Relaxed surfaces of ZrN (Fm-3m)

Miller indices refer to the conventional cell with roughly a = 4.6 Å. A slab's termination, or an adsorbate's site, needn't be the most stable one. Unless it was free, the lattice is the bulk crystal's, which may come from another functional.

A (100) slab (7 N and 7 Zr atoms), relaxed in r2SCAN+rVV10:
14
Lattice="3.2366 0 0 0 3.2366 0 0 0 28.7318" pbc="T T F"
N 1.618 1.618 7.446
Zr 0 0 7.612
N 0 0 9.77
Zr 1.618 1.618 9.807
Zr 0 0 12.061
N 1.618 1.618 12.097
N 0 0 14.366
Zr 1.618 1.618 14.366
N 1.618 1.618 16.635
Zr 0 0 16.67
Zr 1.618 1.618 18.925
N 0 0 18.962
Zr 0 0 21.12
N 1.618 1.618 21.286
